Relaxed structures from a DFT study of these cases:
- Fe on In's site with added H near the interface of amorphous Al2O3 on bixbyite In2O3(001)
- Fe on In's site near the interface of amorphous Al2O3 on bixbyite In2O3(001)

They can include metastable forms and reference structures, such as a clean host or a free molecule. Learned potentials proposed many of the starting structures, and made any amorphous part.

A periodic cell (Al44FeHIn47O138, charge -1, net moment 3 μB), relaxed in r2SCAN:
231
Lattice="10.1571 0 0 0 10.1571 0 0 0 26.5713" pbc="T T T"
O 6.495 4.043 0.088
O 1.955 4.507 0.244
O 3.881 9.47 0.321
In 2.672 7.77 0.942
In 7.873 2.696 1.104
In 0.086 4.957 1.08
In 7.607 7.756 1.135
In 0.21 9.835 1.057
In 5.287 0.571 1.238
In 2.706 2.788 1.228
In 5.354 5.436 1.253
O 9.311 1.246 2.074
O 1.2 6.443 2.121
O 6.31 9.098 2.116
O 4.205 4.03 2.209
O 4.008 6.793 2.312
O 9.077 8.662 2.45
O 1.722 9.171 2.389
O 3.661 1.337 2.526
O 8.735 4.136 2.462
O 6.8 6.34 2.507
O 6.504 1.745 2.603
O 1.364 3.643 2.66
In 7.826 0.125 3.321
In 2.66 5.25 3.31
In 0.481 7.764 3.645
In 9.975 2.676 3.675
In 5.516 7.762 3.662
In 4.918 2.677 3.757
In 2.662 0.155 3.982
In 7.794 5.224 4.052
O 3.998 8.726 4.743
O 1.349 1.707 4.816
O 6.447 3.676 4.818
O 9.106 6.81 4.79
O 6.789 9.191 4.843
O 8.744 1.271 4.865
O 3.658 4.14 4.891
O 1.73 6.359 4.868
O 9.21 4.031 5.246
O 6.32 6.436 5.219
O 1.247 9.115 5.197
O 4.095 1.335 5.263
In 0.157 0.504 6.222
In 2.68 2.707 6.216
In 7.778 2.698 6.231
In 5.228 4.898 6.231
In 0.16 5.584 6.216
In 2.674 7.781 6.209
In 7.755 7.773 6.2
In 5.225 9.966 6.2
O 6.333 1.359 7.175
O 1.264 4.048 7.203
O 4.109 6.442 7.186
O 9.184 9.124 7.165
O 3.647 9.206 7.54
O 1.712 1.286 7.578
O 6.804 4.123 7.562
O 8.736 6.358 7.552
O 1.346 6.82 7.64
O 6.414 8.739 7.617
O 9.107 1.741 7.662
O 4.031 3.658 7.651
In 7.75 0.154 8.386
In 2.702 5.24 8.412
In 4.875 7.785 8.749
In 9.954 7.8 8.74
In 0.494 2.712 8.781
In 5.554 2.696 8.768
In 2.678 0.166 9.096
In 7.788 5.235 9.1
O 6.775 1.251 9.926
O 4.002 1.732 9.942
O 6.426 6.808 9.853
O 1.333 8.755 9.885
O 8.716 9.218 9.939
O 9.191 3.752 9.952
O 1.772 4.104 9.961
O 3.654 6.368 9.96
O 6.386 4.039 10.306
O 9.208 6.464 10.328
O 4.091 9.142 10.315
O 1.237 1.346 10.352
Fe 0.397 5.199 10.888
In 7.809 2.643 11.201
In 5.176 0.527 11.328
In 5.254 5.581 11.284
In 2.689 7.806 11.284
In 7.722 7.79 11.28
In 0.119 9.977 11.3
In 2.629 2.667 11.362
O 4.131 4.011 12.162
H 9.187 4.509 12.223
O 6.266 9.121 12.241
O 1.207 6.402 12.263
O 9.184 1.361 12.379
O 6.428 1.805 12.621
O 6.804 6.359 12.635
O 4.008 6.847 12.691
O 9.087 8.758 12.654
O 1.676 9.158 12.668
O 1.331 3.629 12.77
O 8.534 4.005 12.761
O 3.613 1.286 12.86
In 2.677 5.229 13.34
In 7.663 0.127 13.424
In 4.917 2.741 13.831
In 0.399 7.696 13.773
In 10.02 2.703 13.929
In 5.49 7.746 13.921
In 7.812 5.352 14.246
In 2.556 0.039 14.277
O 3.815 4.269 14.8
O 8.906 7.003 14.898
O 6.956 8.968 14.893
O 4.14 9.023 15.021
O 1.068 1.381 15.1
O 6.692 3.574 15.105
O 8.676 1.127 15.207
O 5.784 1.238 15.198
O 2.056 6.268 15.213
O 9.337 4.177 15.322
O 6.049 6.156 15.293
O 1.086 8.876 15.446
Al 7.236 1.995 15.779
Al 7.989 8.103 15.96
Al 4.771 0.128 16.09
Al 10.132 0.164 16.097
O 3.343 1.152 16.301
Al 5.973 4.728 16.269
Al 3.025 4.927 16.254
O 1.587 3.853 16.418
Al 1.645 7.322 16.632
Al 1.909 2.072 16.735
Al 0.051 4.778 16.711
O 9.126 9.072 16.942
O 4.588 4.069 17.121
O 0.1 6.506 17.209
O 7.434 4.869 17.384
O 7.064 7.605 17.363
O 0.615 1.071 17.538
O 7.288 2.048 17.549
O 2.842 6.132 17.598
O 5.575 9.881 17.581
O 1.454 8.504 18.016
O 9.742 3.932 18.303
Al 7.981 3.466 18.396
Al 7.585 6.312 18.393
Al 9.861 8.122 18.365
O 2.426 2.759 18.476
Al 4.144 3.177 18.557
Al 5.845 8.283 18.573
Al 6.505 0.798 18.71
O 4.132 7.984 18.969
Al 0.748 0.694 19.273
Al 1.069 3.582 19.341
Al 2.592 8.71 19.341
O 5 1.798 19.372
Al 3.331 6.205 19.369
O 6.197 6.579 19.386
O 8.891 6.941 19.45
O 4.265 4.552 19.646
O 6.804 9.391 19.603
O 9.735 9.521 19.617
O 6.916 3.894 19.708
O 2.45 0.26 19.761
O 7.708 1.43 20.03
O 0.287 2.184 20.162
O 1.85 4.886 20.219
O 2.095 7.319 20.285
Al 5.934 5.305 20.584
Al 8.226 9.821 20.659
Al 3.93 1.003 20.766
Al 6.484 2.555 20.905
O 4.284 6.254 21.204
Al 8.56 6.774 21.252
Al 3.693 4.238 21.413
O 3.1 2.473 21.497
Al 9.258 2.259 21.556
Al 1.651 6.16 21.625
O 5.535 1.214 21.725
O 7.302 5.665 21.719
O 5.444 3.935 21.775
O 7.892 8.361 21.794
O 3.737 9.49 21.759
O 9.163 0.53 22.011
O 10.044 6.107 21.993
O 7.754 2.942 22.091
Al 3.985 7.712 22.183
O 0.144 3.383 22.488
O 2.484 4.675 22.661
Al 1.824 2.853 22.798
O 2.391 7.351 22.845
O 1.491 0.967 22.92
Al 6.935 4.23 23.075
Al 2.932 10.148 23.189
Al 6.941 8.287 23.34
Al 0.005 0.074 23.391
Al 9.951 4.946 23.396
Al 5.733 1.181 23.471
O 5.216 7.74 23.474
O 0.104 8.568 23.934
O 6.905 10.018 23.968
O 4.108 0.918 24.104
O 6.163 2.729 24.146
O 6.121 5.393 24.145
O 8.426 4.661 24.157
O 7.948 7.361 24.423
O 0.854 5.866 24.541
Al 1.751 7.703 24.531
O 1.66 3.15 24.575
O 2.492 9.351 24.642
O 9.497 1.06 24.764
Al 4.829 6.351 24.877
Al 2.328 4.872 25.139
O 4.108 4.577 25.27
Al 7.479 5.78 25.264
Al 7.931 0.356 25.365
O 3.132 6.801 25.421
Al 9.445 7.766 25.382
Al 0.476 2.256 25.563
Al 5.273 3.271 25.563
Al 3.232 0.476 25.738
O 6.015 6.731 26.267
O 0.88 8.063 26.297
O 8.613 9.148 26.287
O 4.227 2.01 26.413
O 1.602 1.173 26.503
O 6.942 1.184 26.493
O 9.591 3.23 26.537
O 8.79 6.337 26.528

A periodic cell (Al44FeHIn47O138, net moment 2 μB), relaxed in r2SCAN:
231
Lattice="10.1571 0 0 0 10.1571 0 0 0 26.5713" pbc="T T T"
O 6.484 4.03 0.116
O 1.958 4.517 0.255
O 3.878 9.477 0.338
In 2.675 7.773 0.937
In 7.875 2.697 1.109
In 0.084 4.964 1.072
In 7.602 7.76 1.132
In 0.211 9.835 1.055
In 5.289 0.578 1.241
In 2.705 2.791 1.226
In 5.348 5.439 1.249
O 9.316 1.247 2.091
O 1.198 6.443 2.13
O 6.311 9.103 2.127
O 4.201 4.038 2.221
O 4.006 6.798 2.323
O 1.72 9.175 2.401
O 3.663 1.344 2.538
O 8.739 4.139 2.474
O 6.795 6.343 2.515
O 9.074 8.664 2.461
O 6.505 1.746 2.619
O 1.369 3.64 2.67
In 7.83 0.13 3.323
In 2.657 5.251 3.307
In 0.485 7.77 3.644
In 9.977 2.681 3.679
In 5.521 7.766 3.661
In 4.919 2.685 3.759
In 2.664 0.161 3.985
In 7.796 5.232 4.054
O 4.006 8.731 4.747
O 1.352 1.714 4.827
O 6.449 3.684 4.825
O 9.112 6.817 4.798
O 6.794 9.197 4.848
O 8.747 1.279 4.877
O 3.66 4.146 4.898
O 1.734 6.365 4.871
O 6.326 6.444 5.227
O 1.252 9.121 5.204
O 4.1 1.34 5.27
O 9.213 4.041 5.258
In 0.164 0.515 6.23
In 2.689 2.713 6.221
In 7.784 2.707 6.238
In 5.23 4.904 6.235
In 0.166 5.594 6.223
In 2.678 7.784 6.21
In 7.761 7.786 6.202
In 5.231 9.971 6.203
O 6.343 1.365 7.176
O 1.276 4.057 7.209
O 4.108 6.445 7.184
O 9.188 9.138 7.168
O 3.651 9.21 7.536
O 1.723 1.292 7.579
O 6.809 4.134 7.565
O 8.738 6.377 7.555
O 1.345 6.826 7.639
O 6.418 8.748 7.618
O 9.117 1.761 7.679
O 4.038 3.663 7.658
In 7.759 0.163 8.394
In 2.7 5.243 8.427
In 4.876 7.792 8.75
In 0.52 2.717 8.79
In 5.564 2.703 8.778
In 9.953 7.8 8.754
In 2.684 0.166 9.101
In 7.772 5.267 9.101
O 6.802 1.279 9.925
O 4.011 1.729 9.933
O 9.251 3.842 9.948
O 3.669 6.37 9.944
O 6.419 6.822 9.855
O 1.334 8.759 9.87
O 8.715 9.213 9.935
O 1.782 4.106 9.992
O 1.239 1.337 10.349
O 6.41 4.048 10.303
O 4.091 9.143 10.309
O 9.178 6.471 10.355
Fe 0.328 5.183 10.791
In 7.823 2.669 11.22
In 5.179 0.533 11.333
In 5.252 5.581 11.293
In 2.683 7.788 11.267
In 7.714 7.796 11.303
In 0.119 9.971 11.309
In 2.629 2.653 11.377
O 4.139 3.998 12.144
O 1.193 6.351 12.147
H 9.247 4.531 12.244
O 6.265 9.127 12.235
O 9.178 1.364 12.36
O 6.428 1.817 12.613
O 6.792 6.354 12.634
O 3.994 6.839 12.682
O 9.093 8.759 12.656
O 1.679 9.126 12.657
O 3.62 1.265 12.849
O 1.358 3.565 12.816
O 8.57 4.022 12.752
In 2.651 5.208 13.305
In 7.656 0.13 13.432
In 0.409 7.649 13.748
In 4.909 2.736 13.839
In 5.478 7.731 13.929
In 10.016 2.687 13.95
In 7.804 5.337 14.248
In 2.55 0.02 14.275
O 3.809 4.282 14.774
O 8.907 6.989 14.872
O 6.958 8.949 14.881
O 4.138 9.014 15.014
O 1.065 1.354 15.096
O 6.676 3.569 15.099
O 8.672 1.126 15.194
O 5.792 1.223 15.182
O 2.005 6.263 15.164
O 9.315 4.156 15.332
O 6.048 6.149 15.291
O 1.078 8.857 15.426
Al 7.234 1.994 15.779
Al 7.992 8.085 15.95
Al 4.772 0.122 16.084
Al 10.136 0.145 16.094
Al 3.012 4.912 16.231
O 3.345 1.151 16.279
Al 5.968 4.724 16.274
O 1.577 3.838 16.398
Al 1.622 7.314 16.609
Al 1.908 2.061 16.732
Al 0.041 4.764 16.711
O 9.123 9.061 16.932
O 4.573 4.059 17.105
O 0.082 6.495 17.197
O 7.427 4.861 17.385
O 7.066 7.595 17.357
O 0.615 1.059 17.534
O 7.282 2.045 17.546
O 2.827 6.126 17.562
O 5.573 9.877 17.576
O 1.446 8.493 18.002
O 9.74 3.923 18.304
Al 7.977 3.458 18.401
Al 7.586 6.305 18.393
Al 9.855 8.117 18.364
O 2.421 2.756 18.467
Al 4.139 3.176 18.552
Al 5.846 8.277 18.567
Al 6.5 0.795 18.71
O 4.127 7.968 18.946
Al 0.746 0.689 19.272
Al 1.068 3.575 19.343
Al 3.325 6.202 19.345
Al 2.59 8.703 19.321
O 4.996 1.797 19.37
O 6.202 6.581 19.39
O 8.892 6.935 19.45
O 4.263 4.557 19.635
O 6.8 9.39 19.602
O 9.731 9.518 19.613
O 6.916 3.897 19.713
O 2.45 0.251 19.755
O 7.705 1.432 20.029
O 0.287 2.179 20.165
O 1.853 4.879 20.221
O 2.096 7.314 20.273
Al 5.931 5.309 20.586
Al 8.223 9.821 20.656
Al 3.927 1.002 20.764
Al 6.482 2.557 20.907
O 4.282 6.251 21.206
Al 8.558 6.773 21.25
Al 3.687 4.242 21.407
O 3.096 2.474 21.496
Al 9.256 2.259 21.557
Al 1.653 6.162 21.616
O 5.532 1.217 21.727
O 7.299 5.667 21.729
O 5.44 3.937 21.776
O 7.891 8.361 21.796
O 3.74 9.491 21.765
O 9.162 0.529 22.013
O 10.046 6.111 21.995
O 7.752 2.941 22.096
Al 3.987 7.711 22.181
O 0.143 3.381 22.495
O 2.482 4.675 22.668
Al 1.825 2.854 22.801
O 2.392 7.351 22.844
O 1.492 0.969 22.933
Al 6.936 4.235 23.073
Al 2.936 10.149 23.193
Al 6.941 8.29 23.339
Al 0.004 0.076 23.391
Al 9.957 4.949 23.394
Al 5.732 1.185 23.471
O 5.216 7.735 23.481
O 0.11 8.571 23.946
O 6.901 10.019 23.976
O 4.109 0.921 24.115
O 6.166 2.729 24.157
O 8.432 4.668 24.161
O 6.124 5.388 24.163
O 7.949 7.373 24.433
Al 1.756 7.704 24.526
O 1.661 3.153 24.585
O 0.854 5.874 24.554
O 2.498 9.35 24.65
O 9.495 1.058 24.773
Al 4.832 6.361 24.879
Al 2.328 4.872 25.141
O 4.109 4.587 25.291
Al 7.49 5.79 25.257
Al 7.928 0.356 25.368
O 3.135 6.812 25.436
Al 9.45 7.771 25.387
Al 0.473 2.256 25.563
Al 5.273 3.276 25.566
Al 3.233 0.476 25.74
O 6.021 6.738 26.28
O 0.879 8.076 26.318
O 8.614 9.15 26.3
O 4.227 2.013 26.425
O 1.598 1.175 26.518
O 6.95 1.176 26.515
O 8.793 6.34 26.538
O 9.594 3.227 26.551

A periodic cell (Al44FeHIn47O138), relaxed in r2SCAN:
231
Lattice="10.1571 0 0 0 10.1571 0 0 0 26.5713" pbc="T T T"
O 6.485 4.029 0.117
O 1.961 4.516 0.257
O 3.882 9.478 0.337
In 2.679 7.773 0.941
In 7.877 2.696 1.112
In 0.087 4.963 1.076
In 7.607 7.759 1.135
In 0.215 9.836 1.058
In 5.293 0.576 1.244
In 2.709 2.79 1.23
In 5.353 5.437 1.252
O 9.318 1.245 2.092
O 1.204 6.442 2.13
O 6.315 9.1 2.128
O 4.206 4.036 2.225
O 4.012 6.796 2.324
O 1.724 9.175 2.402
O 3.666 1.342 2.541
O 8.742 4.136 2.475
O 6.801 6.34 2.517
O 9.08 8.662 2.461
O 6.509 1.743 2.623
O 1.373 3.639 2.672
In 7.833 0.124 3.326
In 2.664 5.248 3.311
In 0.49 7.767 3.647
In 9.982 2.675 3.681
In 5.529 7.76 3.665
In 4.921 2.681 3.765
In 2.668 0.158 3.989
In 7.799 5.223 4.058
O 4.013 8.726 4.745
O 1.355 1.708 4.83
O 6.452 3.676 4.833
O 9.118 6.807 4.798
O 8.753 1.269 4.879
O 3.666 4.142 4.906
O 1.74 6.361 4.871
O 6.803 9.185 4.852
O 6.332 6.434 5.232
O 1.26 9.115 5.207
O 4.102 1.335 5.276
O 9.217 4.03 5.257
In 0.168 0.504 6.236
In 2.688 2.709 6.228
In 7.787 2.695 6.239
In 5.238 4.896 6.25
In 0.173 5.584 6.219
In 2.689 7.778 6.21
In 7.772 7.768 6.21
In 5.237 9.961 6.203
O 6.347 1.351 7.176
O 1.274 4.05 7.214
O 4.117 6.439 7.189
O 9.2 9.119 7.175
O 3.663 9.202 7.537
O 1.718 1.293 7.584
O 6.824 4.117 7.576
O 8.752 6.352 7.561
O 1.36 6.819 7.635
O 6.426 8.732 7.618
O 9.112 1.745 7.684
O 4.032 3.664 7.674
In 7.767 0.136 8.394
In 2.688 5.248 8.437
In 0.496 2.724 8.803
In 5.565 2.688 8.771
In 4.901 7.773 8.753
In 9.974 7.763 8.764
In 2.687 0.161 9.092
In 7.837 5.21 9.128
O 6.471 6.792 9.849
O 6.779 1.229 9.919
O 4.006 1.728 9.931
O 3.693 6.36 9.945
O 1.347 8.757 9.864
O 8.729 9.17 9.938
O 9.239 3.752 10.044
O 1.703 4.167 10.004
O 1.246 1.336 10.347
O 6.399 4.019 10.303
O 9.312 6.37 10.345
O 4.098 9.131 10.302
Fe 0.329 5.045 11.058
In 7.793 2.608 11.211
In 5.164 0.509 11.333
In 2.622 2.68 11.34
In 5.275 5.57 11.284
In 2.689 7.784 11.262
In 7.757 7.754 11.293
In 0.136 9.958 11.304
O 4.121 4.008 12.143
H 9.127 4.412 12.229
O 1.231 6.398 12.182
O 6.279 9.102 12.222
O 9.181 1.336 12.362
O 6.4 1.775 12.616
O 1.169 3.748 12.576
O 6.815 6.347 12.627
O 9.104 8.736 12.648
O 4.024 6.839 12.67
O 1.688 9.136 12.657
O 3.571 1.304 12.842
O 8.446 3.95 12.789
In 2.662 5.24 13.292
In 7.664 0.107 13.418
In 4.901 2.732 13.835
In 0.419 7.658 13.764
In 9.995 2.716 13.903
In 5.484 7.744 13.918
In 2.539 0.037 14.273
In 7.796 5.347 14.257
O 3.707 4.212 14.757
O 8.901 7 14.881
O 6.954 8.956 14.883
O 4.133 9.023 15.001
O 1.053 1.414 15.063
O 6.666 3.57 15.111
O 8.66 1.13 15.188
O 5.768 1.231 15.19
O 2.028 6.295 15.175
O 9.332 4.184 15.308
O 6.008 6.134 15.276
O 1.067 8.897 15.423
Al 7.219 1.99 15.774
Al 7.996 8.104 15.955
Al 4.754 0.123 16.085
Al 10.118 0.176 16.079
Al 3.001 4.929 16.228
O 3.316 1.143 16.271
Al 5.979 4.731 16.289
O 1.562 3.866 16.414
Al 1.631 7.328 16.623
Al 1.899 2.087 16.719
Al 0.028 4.784 16.712
O 9.12 9.083 16.934
O 4.564 4.074 17.089
O 0.083 6.515 17.197
O 7.061 7.597 17.348
O 7.438 4.87 17.384
O 0.609 1.081 17.517
O 7.278 2.052 17.542
O 2.827 6.138 17.57
O 5.564 9.882 17.573
O 1.449 8.511 18.003
O 9.735 3.938 18.303
Al 7.978 3.459 18.404
Al 7.592 6.317 18.394
Al 9.856 8.137 18.362
O 2.421 2.765 18.46
Al 4.137 3.188 18.545
Al 5.843 8.284 18.565
Al 6.495 0.802 18.705
O 4.127 7.978 18.951
Al 0.749 0.705 19.258
Al 1.068 3.589 19.335
Al 3.322 6.21 19.35
Al 2.591 8.715 19.328
O 4.993 1.807 19.362
O 6.203 6.588 19.385
O 8.894 6.953 19.449
O 4.265 4.565 19.63
O 6.804 9.397 19.593
O 9.733 9.536 19.607
O 6.912 3.906 19.708
O 2.45 0.265 19.75
O 7.703 1.442 20.022
O 0.287 2.191 20.155
O 1.856 4.891 20.215
O 2.092 7.325 20.275
Al 5.932 5.318 20.584
Al 8.225 9.832 20.651
Al 3.926 1.012 20.76
Al 6.482 2.566 20.904
O 4.282 6.259 21.201
Al 8.561 6.783 21.251
Al 3.689 4.249 21.404
O 3.097 2.482 21.493
Al 9.261 2.268 21.555
Al 1.654 6.17 21.618
O 5.533 1.225 21.722
O 7.301 5.676 21.724
O 5.441 3.945 21.773
O 7.893 8.372 21.793
O 3.739 9.498 21.76
O 9.164 0.539 22.009
O 10.047 6.118 21.994
O 7.755 2.951 22.09
Al 3.989 7.718 22.181
O 0.146 3.389 22.492
O 2.483 4.682 22.662
Al 1.828 2.861 22.8
O 2.396 7.357 22.845
O 1.494 0.976 22.931
Al 6.938 4.241 23.072
Al 2.937 10.155 23.191
Al 6.943 8.297 23.338
Al 0.005 0.083 23.389
Al 9.961 4.955 23.394
Al 5.734 1.191 23.467
O 5.219 7.742 23.478
O 0.112 8.579 23.944
O 6.904 10.026 23.973
O 4.112 0.927 24.111
O 6.169 2.735 24.153
O 8.434 4.673 24.159
O 6.127 5.396 24.159
O 7.952 7.38 24.43
Al 1.759 7.71 24.527
O 1.662 3.159 24.583
O 0.858 5.879 24.553
O 2.502 9.355 24.648
O 9.497 1.064 24.771
Al 4.834 6.363 24.88
Al 2.33 4.876 25.145
O 4.112 4.588 25.288
Al 7.493 5.797 25.255
Al 7.931 0.36 25.368
O 3.138 6.814 25.436
Al 9.454 7.778 25.387
Al 0.476 2.259 25.564
Al 5.275 3.277 25.566
Al 3.238 0.478 25.74
O 6.025 6.738 26.28
O 0.883 8.079 26.316
O 8.617 9.155 26.3
O 4.229 2.014 26.425
O 1.601 1.178 26.517
O 6.95 1.179 26.513
O 8.797 6.344 26.535
O 9.596 3.229 26.552

A periodic cell (Al44FeHIn47O138, charge +3, net moment 1 μB), relaxed in r2SCAN:
231
Lattice="10.1571 0 0 0 10.1571 0 0 0 26.5713" pbc="T T T"
O 6.706 4.125 0.063
O 2.13 4.55 0.166
O 3.908 9.358 0.321
In 0.192 4.959 0.993
In 2.643 7.731 0.967
In 0.223 9.8 1.066
In 7.964 2.717 1.167
In 2.762 2.773 1.175
In 5.309 5.406 1.165
In 7.629 7.721 1.173
In 5.275 0.507 1.289
O 9.334 1.229 2.096
O 1.221 6.412 2.126
O 6.342 9.083 2.146
O 4.267 3.985 2.209
O 4.009 6.755 2.312
O 1.729 9.14 2.419
O 8.83 4.153 2.493
O 6.772 6.291 2.505
O 9.096 8.639 2.48
O 3.681 1.311 2.552
O 6.54 1.725 2.602
O 1.424 3.618 2.605
In 7.858 0.114 3.337
In 2.697 5.215 3.297
In 10.034 2.686 3.672
In 0.506 7.741 3.654
In 5.535 7.72 3.654
In 4.954 2.657 3.759
In 2.679 0.145 3.988
In 7.818 5.213 4.042
O 4.037 8.712 4.74
O 1.38 1.716 4.84
O 6.473 3.664 4.841
O 9.136 6.797 4.827
O 8.784 1.268 4.882
O 3.688 4.129 4.908
O 1.762 6.335 4.868
O 6.821 9.176 4.858
O 6.359 6.425 5.242
O 1.277 9.107 5.215
O 4.125 1.329 5.286
O 9.245 4.023 5.277
In 0.183 0.499 6.221
In 2.723 2.703 6.227
In 7.807 2.683 6.225
In 5.251 4.894 6.235
In 0.196 5.575 6.213
In 2.715 7.771 6.188
In 7.786 7.772 6.204
In 5.261 9.954 6.189
O 6.364 1.347 7.192
O 4.137 6.438 7.198
O 9.216 9.126 7.19
O 1.303 4.051 7.257
O 3.679 9.199 7.537
O 1.733 1.294 7.592
O 6.837 4.107 7.59
O 8.779 6.364 7.614
O 1.378 6.825 7.629
O 6.449 8.731 7.629
O 9.12 1.75 7.705
O 4.039 3.676 7.705
In 7.777 0.136 8.396
In 2.7 5.273 8.428
In 4.911 7.79 8.738
In 10.008 7.779 8.74
In 0.52 2.712 8.765
In 5.59 2.684 8.762
In 2.708 0.159 9.079
In 7.809 5.231 9.096
O 6.811 1.243 9.948
O 4.011 1.757 9.936
O 3.692 6.375 9.95
O 6.494 6.812 9.871
O 1.344 8.773 9.88
O 8.744 9.128 9.95
O 9.28 3.698 10.075
O 1.591 4.313 10.086
O 6.446 4.053 10.338
O 4.104 9.146 10.309
O 1.248 1.368 10.353
O 9.406 6.236 10.398
In 7.804 2.641 11.243
Fe 0.162 4.878 11.215
In 5.163 0.538 11.335
In 2.63 2.69 11.329
In 5.247 5.59 11.277
In 2.684 7.794 11.254
In 7.701 7.837 11.323
In 0.134 9.985 11.316
O 4.067 4.041 12.133
H 8.072 5.151 12.053
O 1.142 6.312 12.202
O 6.249 9.138 12.263
O 9.171 1.442 12.416
O 8.76 4.552 12.431
O 1.088 3.709 12.534
O 6.407 1.851 12.621
O 6.847 6.303 12.599
O 4.014 6.864 12.675
O 9.085 8.799 12.659
O 1.677 9.11 12.654
O 3.553 1.327 12.841
In 2.658 5.28 13.318
In 7.635 0.156 13.464
In 0.398 7.675 13.788
In 4.877 2.753 13.852
In 10.027 2.691 13.981
In 5.445 7.768 13.973
In 2.522 0.044 14.282
In 7.834 5.382 14.323
O 3.692 4.231 14.757
O 8.898 7.044 14.91
O 6.938 8.968 14.886
O 4.118 9.07 15.022
O 1.075 1.42 15.099
O 6.689 3.603 15.071
O 8.666 1.165 15.197
O 5.777 1.261 15.16
O 2.016 6.326 15.157
O 9.355 4.197 15.277
O 5.999 6.137 15.264
O 1.055 8.927 15.413
Al 7.218 2.023 15.784
Al 7.986 8.146 15.975
Al 4.743 0.189 16.091
Al 10.135 0.186 16.125
O 3.326 1.211 16.313
Al 5.984 4.735 16.296
Al 3.017 4.949 16.252
O 1.564 3.896 16.417
Al 1.644 7.343 16.636
Al 1.899 2.128 16.793
Al 0.024 4.784 16.757
O 9.103 9.112 16.951
O 4.566 4.089 17.101
O 0.11 6.516 17.217
O 7.042 7.61 17.34
O 7.468 4.871 17.359
O 7.265 2.105 17.534
O 2.928 6.218 17.542
O 5.615 9.944 17.531
O 0.59 1.122 17.552
O 1.408 8.565 17.961
O 9.751 3.963 18.365
Al 7.505 6.306 18.393
Al 9.824 8.147 18.37
O 2.383 2.843 18.515
Al 7.987 3.463 18.455
Al 5.856 8.374 18.517
Al 4.113 3.235 18.582
Al 6.483 0.857 18.703
O 4.139 8.15 18.916
Al 0.704 0.738 19.302
Al 3.623 6.388 19.291
O 6.029 6.556 19.28
Al 2.551 8.77 19.27
O 4.965 1.838 19.357
O 8.797 6.963 19.445
Al 1.059 3.607 19.481
O 6.802 9.434 19.583
O 9.717 9.539 19.632
O 6.871 3.975 19.697
O 4.172 4.613 19.667
O 2.408 0.294 19.75
O 7.676 1.501 19.98
O 2.103 7.27 20.093
O 0.248 2.203 20.229
O 1.794 4.749 20.622
Al 5.863 5.335 20.6
Al 8.201 9.892 20.655
Al 3.906 1.025 20.761
Al 6.475 2.602 20.897
O 4.313 6.356 21.173
Al 8.461 6.822 21.251
O 3.061 2.446 21.514
Al 3.593 4.242 21.483
Al 1.491 6.331 21.455
O 5.538 1.227 21.702
Al 9.297 2.321 21.673
O 3.704 9.499 21.748
O 5.401 3.954 21.764
O 7.175 5.764 21.762
O 7.872 8.426 21.793
O 9.112 0.58 22.043
O 9.946 6.154 21.972
O 7.765 3.043 22.053
Al 3.96 7.746 22.179
O 0.199 3.402 22.633
O 2.318 7.319 22.732
Al 1.893 2.803 22.93
O 1.457 0.928 22.96
Al 6.833 4.243 23.076
O 2.804 4.471 23.073
Al 2.907 10.132 23.19
Al 6.973 8.342 23.344
Al 10.117 0.057 23.403
Al 5.703 1.174 23.443
Al 9.881 4.982 23.403
O 5.225 7.83 23.468
O 0.061 8.545 23.948
O 6.894 10.044 23.998
O 4.095 0.882 24.118
O 6.178 2.715 24.116
O 8.317 4.708 24.135
O 5.914 5.347 24.256
O 0.858 5.819 24.507
O 7.868 7.336 24.459
Al 1.717 7.607 24.481
O 2.532 9.236 24.612
O 1.748 2.993 24.705
O 9.483 1.041 24.801
Al 2.476 4.781 24.949
Al 4.915 6.682 24.866
O 3.186 6.669 25.252
Al 7.9 0.402 25.392
Al 7.429 5.699 25.371
Al 9.393 7.769 25.393
Al 0.506 2.168 25.604
O 4.301 4.385 25.598
Al 3.242 0.371 25.74
Al 5.543 3.013 25.724
O 6.026 6.811 26.309
O 0.882 8.009 26.293
O 8.574 9.177 26.325
O 6.877 1.37 26.424
O 4.278 1.881 26.471
O 8.8 6.329 26.543
O 1.616 1.061 26.552
O 9.677 3.214 26.568
